Relaxed structures from a DFT study of interstitial O at the coincidence interface of tetragonal MoSi2(110) with two sheets of graphene

They can include metastable forms and reference structures, such as a clean host or a free molecule. Learned potentials proposed many of the starting structures, and made any amorphous part.

A periodic cell (C52Mo24OSi48), relaxed in r2SCAN+rVV10 with the first 38 atoms held:
125
Lattice="9.0194 0 0 4.4882 7.8234 0 0.1431 -0.2157 21.3268" pbc="T T T"
C 0.229 -0.022 15.705
C 7.858 0.377 15.692
C 2.656 0.578 15.69
C 1.267 0.98 15.689
C 5.082 1.182 15.696
C 3.694 1.58 15.695
C 7.508 1.781 15.691
C 6.119 2.185 15.692
C 9.935 2.381 15.688
C 8.547 2.784 15.687
C 3.344 2.985 15.715
C 10.973 3.387 15.701
C 5.771 3.59 15.687
C 4.384 3.991 15.701
C 8.198 4.189 15.678
C 6.811 4.592 15.677
C 10.623 4.79 15.678
C 9.237 5.19 15.684
C 4.03 5.392 15.701
C 11.661 5.792 15.689
C 6.461 5.994 15.694
C 5.07 6.396 15.718
C 8.884 6.595 15.711
C 7.495 6.999 15.694
C 11.312 7.197 15.695
C 9.923 7.601 15.713
Si 2.821 0.325 19.046
Si 11.767 5.507 19.044
Si 7.336 0.313 19.058
Si 5.017 1.593 19.059
Si 9.534 1.587 19.059
Mo 2.789 2.919 19.106
Mo 7.305 2.905 19.115
Si 5.071 4.234 19.056
Si 9.578 4.234 19.067
Si 7.263 5.503 19.064
Mo 5.035 6.819 19.105
Mo 9.533 6.828 19.109
Si 2.657 0.526 2.218
Si 7.167 0.524 2.215
Si 4.894 1.822 2.218
Si 9.406 1.821 2.217
Mo 2.643 3.129 2.212
Mo 7.153 3.128 2.22
Si 4.901 4.436 2.218
Si 9.412 4.436 2.219
Si 7.14 5.733 2.216
Si 11.649 5.732 2.219
Mo 4.888 7.04 2.219
Mo 9.397 7.041 2.217
Mo 3.77 1.182 4.466
Mo 8.286 1.173 4.47
Si 1.528 2.483 4.464
Si 6.033 2.478 4.474
Si 3.758 3.775 4.464
Si 8.271 3.778 4.473
Mo 6.018 5.084 4.471
Mo 10.534 5.076 4.468
Si 3.767 6.394 4.473
Si 8.277 6.394 4.468
Si 6.007 7.688 4.474
Si 10.514 7.69 4.468
Si 7.177 0.531 6.744
Si 9.384 1.816 6.712
Mo 2.639 3.134 6.737
Mo 7.151 3.129 6.718
Si 4.913 4.45 6.714
Si 9.409 4.457 6.748
Si 7.126 5.726 6.744
Si 11.631 5.745 6.749
Mo 4.886 7.042 6.72
Mo 9.392 7.047 6.675
Si 2.67 0.522 6.753
Si 4.888 1.808 6.752
Mo 3.821 1.092 8.901
Mo 8.308 1.184 8.91
Si 10.51 2.436 8.918
Si 3.808 3.777 8.924
Mo 5.998 5.067 8.908
Mo 10.508 5.127 8.895
Si 8.288 6.377 8.921
Si 10.521 7.671 8.921
Si 6.066 2.464 8.988
Si 8.248 3.779 8.996
Si 12.799 6.411 8.998
Si 6.004 7.647 8.994
O 2.469 3.392 10.033
C 0.275 -0.12 12.441
C 4.09 0.08 12.442
C 6.517 0.682 12.435
C 5.129 1.083 12.446
C 8.946 1.285 12.429
C 7.555 1.687 12.428
C 7.205 3.091 12.445
C 8.243 4.093 12.447
C 5.465 4.895 12.434
C 7.893 5.498 12.437
C 6.504 5.9 12.422
C 8.929 6.5 12.445
C 11.356 7.103 12.448
C 6.151 7.304 12.437
C 2.701 0.485 12.451
C 2.353 1.888 12.489
C 9.985 2.29 12.464
C 4.777 2.489 12.472
C 3.392 2.891 12.514
C 5.818 3.491 12.452
C 9.632 3.692 12.466
C 3.04 4.295 12.512
C 10.671 4.696 12.484
C 4.074 5.296 12.468
C 10.318 6.099 12.453
C 12.744 6.701 12.45
Mo 3.919 0.958 21.307
Mo 8.431 0.954 21.308
Si 1.678 2.27 21.269
Si 6.188 2.268 21.271
Si 3.898 3.557 21.268
Si 8.408 3.555 21.273
Mo 6.164 4.868 21.309
Mo 10.675 4.87 21.307
Si 3.921 6.18 21.267
Si 8.43 6.183 21.271
Si 6.142 7.466 21.268
Si 10.651 7.467 21.269

A periodic cell (C52Mo24OSi48), relaxed in r2SCAN+rVV10 with the first 38 atoms held:
125
Lattice="9.0194 0 0 4.4882 7.8234 0 0.1431 -0.2157 21.3268" pbc="T T T"
C 0.229 -0.022 15.705
C 7.858 0.377 15.692
C 2.656 0.578 15.69
C 1.267 0.98 15.689
C 5.082 1.182 15.696
C 3.694 1.58 15.695
C 7.508 1.781 15.691
C 6.119 2.185 15.692
C 9.935 2.381 15.688
C 8.547 2.784 15.687
C 3.344 2.985 15.715
C 10.973 3.387 15.701
C 5.771 3.59 15.687
C 4.384 3.991 15.701
C 8.198 4.189 15.678
C 6.811 4.592 15.677
C 10.623 4.79 15.678
C 9.237 5.19 15.684
C 4.03 5.392 15.701
C 11.661 5.792 15.689
C 6.461 5.994 15.694
C 5.07 6.396 15.718
C 8.884 6.595 15.711
C 7.495 6.999 15.694
C 11.312 7.197 15.695
C 9.923 7.601 15.713
Si 2.821 0.325 19.046
Si 11.767 5.507 19.044
Si 7.336 0.313 19.058
Si 5.017 1.593 19.059
Si 9.534 1.587 19.059
Mo 2.789 2.919 19.106
Mo 7.305 2.905 19.115
Si 5.071 4.234 19.056
Si 9.578 4.234 19.067
Si 7.263 5.503 19.064
Mo 5.035 6.819 19.105
Mo 9.533 6.828 19.109
Si 2.657 0.53 2.218
Si 7.167 0.529 2.216
Si 4.895 1.826 2.217
Si 9.406 1.826 2.214
Mo 2.644 3.134 2.217
Mo 7.154 3.134 2.219
Si 4.901 4.441 2.215
Si 9.412 4.442 2.219
Si 7.14 5.738 2.217
Si 11.649 5.738 2.218
Mo 4.888 7.045 2.219
Mo 9.397 7.045 2.21
Mo 3.78 1.172 4.465
Mo 8.284 1.181 4.469
Si 1.525 2.488 4.467
Si 6.031 2.49 4.473
Si 3.761 3.783 4.467
Si 8.273 3.784 4.473
Mo 6.02 5.093 4.47
Mo 10.524 5.101 4.467
Si 3.768 6.399 4.472
Si 8.281 6.403 4.463
Si 6.006 7.699 4.473
Si 10.511 7.694 4.462
Si 7.186 0.544 6.707
Si 9.393 1.827 6.743
Mo 2.644 3.135 6.674
Mo 7.151 3.139 6.719
Si 9.426 4.438 6.75
Si 4.909 4.455 6.742
Si 7.121 5.731 6.709
Mo 9.398 7.047 6.733
Mo 4.885 7.053 6.719
Si 2.661 0.55 6.752
Si 4.878 1.835 6.75
Si 11.647 5.725 6.75
Si 6.069 -0.078 8.907
Mo 8.264 1.183 8.91
Mo 3.733 1.255 8.898
Si 10.541 2.51 8.921
Si 3.747 3.8 8.916
Mo 6.03 5.114 8.905
Mo 10.548 5.059 8.9
Si 8.224 6.395 8.912
Si 6.033 2.532 8.989
Si 8.253 3.776 8.998
Si 12.806 6.408 9.001
Si 5.971 7.716 8.993
O 9.531 6.85 10.025
C 8.864 1.186 12.415
C 7.473 1.587 12.429
C 2.271 1.791 12.443
C 9.903 2.191 12.428
C 7.124 2.991 12.443
C 5.737 3.391 12.439
C 9.55 3.593 12.443
C 2.96 4.196 12.449
C 5.386 4.796 12.42
C 3.996 5.199 12.442
C 6.424 5.802 12.435
C 6.07 7.205 12.445
C 4.683 7.604 12.437
C 4.008 -0.018 12.499
C 2.622 0.385 12.46
C 6.434 0.581 12.464
C 5.047 0.984 12.475
C 4.698 2.389 12.451
C 3.31 2.793 12.45
C 8.163 3.994 12.452
C 10.59 4.599 12.46
C 7.814 5.4 12.473
C 10.238 6 12.512
C 8.848 6.4 12.524
C 12.663 6.602 12.452
C 11.274 7.002 12.485
Mo 3.919 0.962 21.306
Mo 8.431 0.957 21.308
Si 1.678 2.272 21.268
Si 6.188 2.271 21.271
Si 3.898 3.559 21.268
Si 8.408 3.557 21.273
Mo 6.165 4.871 21.309
Mo 10.675 4.871 21.307
Si 3.921 6.183 21.267
Si 8.43 6.185 21.27
Si 6.142 7.469 21.267
Si 10.651 7.469 21.268

A periodic cell (C52Mo24OSi48), relaxed in r2SCAN+rVV10 with the first 38 atoms held:
125
Lattice="9.0194 0 0 4.4882 7.8234 0 0.1431 -0.2157 21.3268" pbc="T T T"
C 0.229 -0.022 15.705
C 7.858 0.377 15.692
C 2.656 0.578 15.69
C 1.267 0.98 15.689
C 5.082 1.182 15.696
C 3.694 1.58 15.695
C 7.508 1.781 15.691
C 6.119 2.185 15.692
C 9.935 2.381 15.688
C 8.547 2.784 15.687
C 3.344 2.985 15.715
C 10.973 3.387 15.701
C 5.771 3.59 15.687
C 4.384 3.991 15.701
C 8.198 4.189 15.678
C 6.811 4.592 15.677
C 10.623 4.79 15.678
C 9.237 5.19 15.684
C 4.03 5.392 15.701
C 11.661 5.792 15.689
C 6.461 5.994 15.694
C 5.07 6.396 15.718
C 8.884 6.595 15.711
C 7.495 6.999 15.694
C 11.312 7.197 15.695
C 9.923 7.601 15.713
Si 2.821 0.325 19.046
Si 11.767 5.507 19.044
Si 7.336 0.313 19.058
Si 5.017 1.593 19.059
Si 9.534 1.587 19.059
Mo 2.789 2.919 19.106
Mo 7.305 2.905 19.115
Si 5.071 4.234 19.056
Si 9.578 4.234 19.067
Si 7.263 5.503 19.064
Mo 5.035 6.819 19.105
Mo 9.533 6.828 19.109
Si 2.662 0.52 2.215
Si 7.173 0.521 2.218
Si 4.901 1.817 2.216
Si 9.411 1.817 2.218
Mo 2.65 3.124 2.219
Mo 7.159 3.124 2.212
Si 4.908 4.432 2.219
Si 9.417 4.432 2.218
Si 7.145 5.727 2.219
Si 11.656 5.728 2.215
Mo 4.894 7.035 2.217
Mo 9.403 7.036 2.218
Mo 3.786 1.167 4.469
Mo 8.289 1.176 4.465
Si 1.532 2.472 4.473
Si 6.046 2.476 4.464
Si 3.77 3.771 4.472
Si 8.276 3.768 4.464
Mo 6.033 5.07 4.468
Mo 10.537 5.077 4.47
Si 3.776 6.388 4.467
Si 8.286 6.387 4.473
Si 6.013 7.683 4.467
Si 10.527 7.681 4.473
Si 2.679 0.522 6.742
Si 4.887 1.807 6.712
Mo 2.653 3.12 6.718
Mo 7.159 3.128 6.736
Si 4.908 4.448 6.746
Si 9.435 4.442 6.714
Si 7.132 5.736 6.745
Si 11.649 5.717 6.745
Mo 4.893 7.039 6.675
Mo 9.409 7.031 6.717
Si 7.192 0.515 6.752
Si 9.41 1.8 6.752
Mo 8.349 1.085 8.901
Mo 3.816 1.162 8.903
Si 6.027 2.416 8.923
Si 8.34 3.759 8.924
Mo 6.008 5.115 8.895
Mo 10.525 5.054 8.911
Si 3.794 6.369 8.928
Si 6.026 7.659 8.919
Si 1.576 2.45 8.995
Si 3.754 3.761 8.988
Si 8.304 6.392 8.984
Si 10.532 7.634 8.994
O 6.984 3.43 10.027
C 0.149 -0.028 12.435
C 3.964 0.173 12.431
C 2.575 0.576 12.429
C 8.817 1.377 12.444
C 2.225 1.981 12.441
C 9.857 2.381 12.445
C 2.914 4.386 12.442
C 10.542 4.788 12.425
C 3.95 5.389 12.447
C 6.377 5.991 12.439
C 10.191 6.193 12.434
C 8.803 6.592 12.443
C 12.618 6.793 12.44
C 11.23 7.195 12.444
C 6.025 7.396 12.432
C 6.391 0.775 12.463
C 5.003 1.177 12.455
C 7.428 1.78 12.489
C 4.653 2.582 12.479
C 3.264 2.984 12.459
C 7.078 3.182 12.534
C 5.69 3.583 12.511
C 9.502 3.784 12.454
C 8.116 4.184 12.5
C 5.338 4.985 12.457
C 7.767 5.588 12.458
Mo 3.922 0.956 21.307
Mo 8.435 0.951 21.308
Si 1.681 2.268 21.269
Si 6.191 2.266 21.27
Si 3.901 3.554 21.269
Si 8.411 3.553 21.272
Mo 6.167 4.866 21.309
Mo 10.678 4.866 21.308
Si 3.924 6.178 21.267
Si 8.433 6.18 21.271
Si 6.146 7.464 21.267
Si 10.654 7.465 21.269

A periodic cell (C52Mo24OSi48), relaxed in r2SCAN+rVV10 with the first 38 atoms held:
125
Lattice="9.0194 0 0 4.4882 7.8234 0 0.1431 -0.2157 21.3268" pbc="T T T"
C 0.229 -0.022 15.705
C 7.858 0.377 15.692
C 2.656 0.578 15.69
C 1.267 0.98 15.689
C 5.082 1.182 15.696
C 3.694 1.58 15.695
C 7.508 1.781 15.691
C 6.119 2.185 15.692
C 9.935 2.381 15.688
C 8.547 2.784 15.687
C 3.344 2.985 15.715
C 10.973 3.387 15.701
C 5.771 3.59 15.687
C 4.384 3.991 15.701
C 8.198 4.189 15.678
C 6.811 4.592 15.677
C 10.623 4.79 15.678
C 9.237 5.19 15.684
C 4.03 5.392 15.701
C 11.661 5.792 15.689
C 6.461 5.994 15.694
C 5.07 6.396 15.718
C 8.884 6.595 15.711
C 7.495 6.999 15.694
C 11.312 7.197 15.695
C 9.923 7.601 15.713
Si 2.821 0.325 19.046
Si 11.767 5.507 19.044
Si 7.336 0.313 19.058
Si 5.017 1.593 19.059
Si 9.534 1.587 19.059
Mo 2.789 2.919 19.106
Mo 7.305 2.905 19.115
Si 5.071 4.234 19.056
Si 9.578 4.234 19.067
Si 7.263 5.503 19.064
Mo 5.035 6.819 19.105
Mo 9.533 6.828 19.109
Si 2.659 0.525 2.22
Si 7.17 0.525 2.221
Si 4.897 1.821 2.22
Si 9.407 1.82 2.221
Mo 2.646 3.129 2.223
Mo 7.157 3.13 2.224
Si 4.904 4.438 2.221
Si 9.415 4.439 2.221
Si 7.142 5.734 2.221
Si 11.652 5.734 2.221
Mo 4.891 7.041 2.222
Mo 9.399 7.041 2.221
Mo 3.781 1.17 4.476
Mo 8.29 1.168 4.478
Si 1.527 2.483 4.471
Si 6.038 2.482 4.472
Si 3.764 3.779 4.472
Si 8.275 3.778 4.471
Mo 6.021 5.09 4.478
Mo 10.532 5.093 4.478
Si 3.773 6.394 4.472
Si 8.282 6.395 4.479
Si 6.008 7.689 4.479
Si 10.518 7.69 4.472
Si 2.672 0.546 6.75
Si 4.892 1.821 6.738
Si 9.391 1.831 6.745
Mo 2.647 3.133 6.701
Mo 7.155 3.131 6.702
Si 4.911 4.443 6.741
Si 9.43 4.431 6.746
Mo 9.391 7.034 6.738
Mo 4.9 7.052 6.739
Si 7.169 0.531 6.757
Si 7.13 5.716 6.751
Si 11.654 5.732 6.758
Si 1.365 0.04 8.931
Mo 3.781 1.212 8.905
Mo 8.252 1.192 8.907
Si 6.017 2.51 8.937
Si 3.784 3.751 8.939
Mo 6.02 5.051 8.914
Mo 10.572 5.071 8.909
Si 8.441 6.219 8.927
Si 10.574 2.525 8.986
Si 8.246 3.737 8.996
Si 12.806 6.412 9.036
Si 10.506 7.676 9.028
O 7.155 7.045 9.764
C 3.987 0.047 12.441
C 2.599 0.449 12.45
C 6.414 0.647 12.423
C 5.026 1.049 12.429
C 8.843 1.25 12.413
C 7.452 1.652 12.412
C 2.25 1.853 12.434
C 9.881 2.255 12.42
C 4.676 2.454 12.428
C 3.289 2.857 12.431
C 7.102 3.055 12.428
C 5.716 3.456 12.425
C 9.528 3.657 12.412
C 8.14 4.058 12.424
C 2.938 4.26 12.418
C 10.567 4.661 12.404
C 5.364 4.861 12.417
C 3.974 5.263 12.425
C 7.79 5.463 12.433
C 6.402 5.866 12.436
C 10.215 6.066 12.419
C 8.826 6.466 12.436
C 12.643 6.666 12.431
C 11.254 7.068 12.429
C 4.663 7.668 12.438
C 6.049 7.269 12.452
Mo 3.92 0.959 21.309
Mo 8.432 0.955 21.311
Si 1.679 2.27 21.27
Si 6.189 2.269 21.271
Si 3.899 3.557 21.27
Si 8.409 3.555 21.274
Mo 6.166 4.868 21.312
Mo 10.677 4.869 21.311
Si 3.923 6.181 21.268
Si 8.431 6.183 21.272
Si 6.144 7.467 21.268
Si 10.652 7.467 21.271

A periodic cell (C52Mo24OSi48), relaxed in r2SCAN+rVV10 with the first 38 atoms held:
125
Lattice="9.0194 0 0 4.4882 7.8234 0 0.1431 -0.2157 21.3268" pbc="T T T"
C 0.229 -0.022 15.705
C 7.858 0.377 15.692
C 2.656 0.578 15.69
C 1.267 0.98 15.689
C 5.082 1.182 15.696
C 3.694 1.58 15.695
C 7.508 1.781 15.691
C 6.119 2.185 15.692
C 9.935 2.381 15.688
C 8.547 2.784 15.687
C 3.344 2.985 15.715
C 10.973 3.387 15.701
C 5.771 3.59 15.687
C 4.384 3.991 15.701
C 8.198 4.189 15.678
C 6.811 4.592 15.677
C 10.623 4.79 15.678
C 9.237 5.19 15.684
C 4.03 5.392 15.701
C 11.661 5.792 15.689
C 6.461 5.994 15.694
C 5.07 6.396 15.718
C 8.884 6.595 15.711
C 7.495 6.999 15.694
C 11.312 7.197 15.695
C 9.923 7.601 15.713
Si 2.821 0.325 19.046
Si 11.767 5.507 19.044
Si 7.336 0.313 19.058
Si 5.017 1.593 19.059
Si 9.534 1.587 19.059
Mo 2.789 2.919 19.106
Mo 7.305 2.905 19.115
Si 5.071 4.234 19.056
Si 9.578 4.234 19.067
Si 7.263 5.503 19.064
Mo 5.035 6.819 19.105
Mo 9.533 6.828 19.109
Si 2.656 0.523 2.22
Si 7.169 0.523 2.221
Si 4.895 1.819 2.221
Si 9.407 1.819 2.221
Mo 2.643 3.127 2.222
Mo 7.155 3.127 2.224
Si 4.902 4.435 2.222
Si 9.413 4.435 2.222
Si 7.139 5.731 2.223
Si 11.65 5.731 2.222
Mo 4.889 7.039 2.222
Mo 9.397 7.039 2.224
Mo 3.774 1.174 4.478
Mo 8.288 1.167 4.478
Si 1.526 2.479 4.48
Si 6.035 2.479 4.473
Si 3.761 3.773 4.473
Si 8.272 3.775 4.473
Mo 6.015 5.086 4.48
Mo 10.535 5.078 4.48
Si 3.77 6.392 4.473
Si 8.279 6.39 4.472
Si 6.005 7.686 4.48
Si 10.516 7.685 4.473
Si 7.173 0.528 6.742
Si 4.888 1.813 6.741
Mo 2.631 3.121 6.739
Mo 7.151 3.126 6.704
Si 9.413 4.452 6.747
Si 7.136 5.711 6.746
Mo 4.898 7.044 6.739
Mo 9.398 7.038 6.704
Si 2.679 0.522 6.751
Si 9.382 1.818 6.753
Si 4.902 4.432 6.757
Si 11.647 5.733 6.758
Mo 3.812 1.143 8.912
Mo 8.252 1.198 8.915
Si 6.045 2.448 8.939
Si 10.472 2.699 8.931
Mo 6.003 5.044 8.908
Mo 10.541 5.12 8.91
Si 6.08 7.463 8.926
Si 10.505 7.715 8.943
Si 3.74 3.765 9.025
Si 8.217 3.778 8.997
Si 3.787 6.4 9.035
Si 8.33 6.385 8.992
O 1.516 1.165 9.766
C 0.291 -0.049 12.429
C 4.104 0.152 12.427
C 2.716 0.554 12.444
C 6.532 0.752 12.419
C 5.144 1.155 12.423
C 8.96 1.355 12.425
C 7.57 1.756 12.418
C 2.367 1.959 12.449
C 9.998 2.359 12.44
C 4.794 2.558 12.429
C 3.405 2.96 12.437
C 7.22 3.16 12.429
C 5.833 3.56 12.422
C 9.645 3.761 12.425
C 8.257 4.162 12.428
C 3.055 4.364 12.423
C 10.684 4.765 12.41
C 5.481 4.965 12.405
C 4.091 5.367 12.418
C 7.908 5.568 12.426
C 6.519 5.97 12.415
C 10.332 6.17 12.412
C 8.943 6.57 12.427
C 12.759 6.771 12.42
C 11.371 7.173 12.42
C 6.167 7.375 12.433
Mo 3.92 0.957 21.31
Mo 8.431 0.954 21.311
Si 1.678 2.269 21.27
Si 6.188 2.267 21.272
Si 3.898 3.555 21.271
Si 8.408 3.554 21.274
Mo 6.165 4.866 21.313
Mo 10.675 4.868 21.311
Si 3.922 6.18 21.269
Si 8.43 6.181 21.272
Si 6.143 7.466 21.268
Si 10.651 7.466 21.27

A periodic cell (C52Mo24OSi48), relaxed in r2SCAN+rVV10 with the first 38 atoms held:
125
Lattice="9.0194 0 0 4.4882 7.8234 0 0.1431 -0.2157 21.3268" pbc="T T T"
C 0.229 -0.022 15.705
C 7.858 0.377 15.692
C 2.656 0.578 15.69
C 1.267 0.98 15.689
C 5.082 1.182 15.696
C 3.694 1.58 15.695
C 7.508 1.781 15.691
C 6.119 2.185 15.692
C 9.935 2.381 15.688
C 8.547 2.784 15.687
C 3.344 2.985 15.715
C 10.973 3.387 15.701
C 5.771 3.59 15.687
C 4.384 3.991 15.701
C 8.198 4.189 15.678
C 6.811 4.592 15.677
C 10.623 4.79 15.678
C 9.237 5.19 15.684
C 4.03 5.392 15.701
C 11.661 5.792 15.689
C 6.461 5.994 15.694
C 5.07 6.396 15.718
C 8.884 6.595 15.711
C 7.495 6.999 15.694
C 11.312 7.197 15.695
C 9.923 7.601 15.713
Si 2.821 0.325 19.046
Si 11.767 5.507 19.044
Si 7.336 0.313 19.058
Si 5.017 1.593 19.059
Si 9.534 1.587 19.059
Mo 2.789 2.919 19.106
Mo 7.305 2.905 19.115
Si 5.071 4.234 19.056
Si 9.578 4.234 19.067
Si 7.263 5.503 19.064
Mo 5.035 6.819 19.105
Mo 9.533 6.828 19.109
Si 2.661 0.524 2.221
Si 7.172 0.524 2.222
Si 4.899 1.821 2.221
Si 9.408 1.819 2.222
Mo 2.648 3.128 2.223
Mo 7.156 3.127 2.223
Si 4.904 4.434 2.222
Si 9.415 4.435 2.223
Si 7.142 5.73 2.223
Si 11.652 5.73 2.222
Mo 4.891 7.038 2.225
Mo 9.401 7.04 2.224
Mo 3.779 1.175 4.479
Mo 8.289 1.178 4.48
Si 1.53 2.479 4.473
Si 6.04 2.479 4.48
Si 3.766 3.774 4.48
Si 8.275 3.775 4.474
Mo 6.027 5.078 4.479
Mo 10.536 5.076 4.48
Si 3.773 6.391 4.473
Si 8.284 6.39 4.474
Si 6.009 7.687 4.474
Si 10.52 7.686 4.473
Si 2.67 0.525 6.743
Si 7.189 0.516 6.748
Mo 2.658 3.134 6.738
Mo 7.149 3.12 6.74
Si 7.137 5.728 6.745
Si 11.638 5.738 6.748
Mo 4.893 7.039 6.706
Mo 9.402 7.037 6.705
Si 4.888 1.8 6.751
Si 9.411 1.816 6.758
Si 9.415 4.437 6.759
Si 4.918 4.454 6.751
Mo 3.786 1.126 8.912
Mo 8.331 1.166 8.911
Si 6.193 2.304 8.924
Si 3.614 3.951 8.921
Mo 6.021 5.125 8.916
Mo 10.5 5.091 8.912
Si 8.266 6.413 8.945
Si 6.033 7.661 8.944
Si 1.549 2.493 9.03
Si 8.257 3.764 9.036
Si 12.818 6.439 9
Si 10.499 7.64 8.992
O 4.899 3.126 9.765
C 0.131 -0.117 12.409
C 3.945 0.085 12.416
C 2.556 0.487 12.413
C 6.372 0.686 12.427
C 4.983 1.09 12.438
C 8.799 1.289 12.396
C 7.409 1.69 12.42
C 2.207 1.893 12.423
C 9.838 2.293 12.409
C 3.247 2.894 12.449
C 7.059 3.094 12.443
C 9.486 3.695 12.41
C 8.098 4.096 12.422
C 2.897 4.297 12.424
C 10.525 4.698 12.398
C 5.322 4.897 12.426
C 3.932 5.3 12.424
C 7.749 5.501 12.414
C 6.359 5.903 12.406
C 10.173 6.104 12.404
C 8.784 6.504 12.415
C 12.6 6.704 12.413
C 11.212 7.107 12.415
C 6.006 7.308 12.41
C 4.633 2.491 12.468
C 5.673 3.494 12.463
Mo 3.921 0.957 21.31
Mo 8.433 0.953 21.312
Si 1.68 2.269 21.271
Si 6.19 2.267 21.272
Si 3.9 3.556 21.27
Si 8.409 3.554 21.274
Mo 6.166 4.867 21.313
Mo 10.676 4.868 21.311
Si 3.923 6.18 21.269
Si 8.432 6.182 21.273
Si 6.144 7.466 21.269
Si 10.653 7.466 21.271

A periodic cell (C52Mo24OSi48), relaxed in r2SCAN+rVV10 with the first 38 atoms held:
125
Lattice="9.0194 0 0 4.4882 7.8234 0 0.1431 -0.2157 21.3268" pbc="T T T"
C 0.229 -0.022 15.705
C 7.858 0.377 15.692
C 2.656 0.578 15.69
C 1.267 0.98 15.689
C 5.082 1.182 15.696
C 3.694 1.58 15.695
C 7.508 1.781 15.691
C 6.119 2.185 15.692
C 9.935 2.381 15.688
C 8.547 2.784 15.687
C 3.344 2.985 15.715
C 10.973 3.387 15.701
C 5.771 3.59 15.687
C 4.384 3.991 15.701
C 8.198 4.189 15.678
C 6.811 4.592 15.677
C 10.623 4.79 15.678
C 9.237 5.19 15.684
C 4.03 5.392 15.701
C 11.661 5.792 15.689
C 6.461 5.994 15.694
C 5.07 6.396 15.718
C 8.884 6.595 15.711
C 7.495 6.999 15.694
C 11.312 7.197 15.695
C 9.923 7.601 15.713
Si 2.821 0.325 19.046
Si 11.767 5.507 19.044
Si 7.336 0.313 19.058
Si 5.017 1.593 19.059
Si 9.534 1.587 19.059
Mo 2.789 2.919 19.106
Mo 7.305 2.905 19.115
Si 5.071 4.234 19.056
Si 9.578 4.234 19.067
Si 7.263 5.503 19.064
Mo 5.035 6.819 19.105
Mo 9.533 6.828 19.109
Si 2.66 0.526 2.221
Si 7.172 0.525 2.221
Si 4.897 1.821 2.221
Si 9.408 1.82 2.221
Mo 2.647 3.13 2.222
Mo 7.156 3.128 2.224
Si 4.904 4.436 2.221
Si 9.415 4.437 2.222
Si 7.141 5.732 2.222
Si 11.654 5.733 2.221
Mo 4.891 7.04 2.222
Mo 9.401 7.041 2.223
Mo 3.775 1.178 4.479
Mo 8.295 1.169 4.48
Si 1.53 2.483 4.473
Si 6.038 2.481 4.472
Si 3.765 3.777 4.48
Si 8.276 3.776 4.473
Mo 6.022 5.089 4.478
Mo 10.536 5.082 4.478
Si 3.774 6.393 4.48
Si 8.282 6.394 4.473
Si 6.009 7.688 4.472
Si 10.519 7.689 4.472
Si 7.174 0.545 6.746
Si 4.897 1.804 6.747
Mo 2.66 3.135 6.739
Mo 7.158 3.131 6.705
Si 9.422 4.443 6.741
Si 7.137 5.728 6.742
Mo 4.881 7.036 6.739
Mo 9.4 7.042 6.704
Si 2.663 0.523 6.758
Si 9.408 1.824 6.756
Si 4.928 4.438 6.753
Si 11.631 5.733 6.751
Mo 3.77 1.136 8.91
Mo 8.306 1.212 8.908
Si 3.838 3.558 8.931
Si 8.264 3.808 8.939
Mo 6.058 5.06 8.916
Mo 10.498 5.112 8.911
Si 8.294 6.365 8.943
Si 12.717 6.617 8.925
Si 1.551 2.49 9.024
Si 6.092 2.479 8.998
Si 5.992 7.68 9.037
Si 10.468 7.694 8.99
O 3.775 5.093 9.766
C 3.988 0.203 12.411
C 7.802 0.403 12.412
C 6.413 0.806 12.426
C 1.211 1.006 12.417
C 8.84 1.408 12.403
C 3.636 1.609 12.415
C 2.246 2.009 12.425
C 6.064 2.211 12.43
C 4.675 2.612 12.431
C 8.488 2.813 12.421
C 7.101 3.213 12.428
C 10.915 3.413 12.439
C 9.526 3.815 12.428
C 4.323 4.014 12.446
C 6.75 4.617 12.415
C 5.36 5.018 12.426
C 9.177 5.219 12.422
C 7.788 5.622 12.416
C 11.604 5.819 12.446
C 10.217 6.222 12.429
C 5.01 6.422 12.429
C 12.642 6.822 12.432
C 7.438 7.024 12.417
C 6.049 7.426 12.418
C 9.866 7.627 12.426
C 2.934 4.415 12.454
Mo 3.921 0.958 21.31
Mo 8.433 0.955 21.311
Si 1.68 2.27 21.271
Si 6.189 2.268 21.272
Si 3.9 3.556 21.27
Si 8.409 3.555 21.274
Mo 6.166 4.867 21.313
Mo 10.676 4.869 21.311
Si 3.923 6.181 21.268
Si 8.432 6.183 21.272
Si 6.144 7.466 21.269
Si 10.652 7.467 21.271
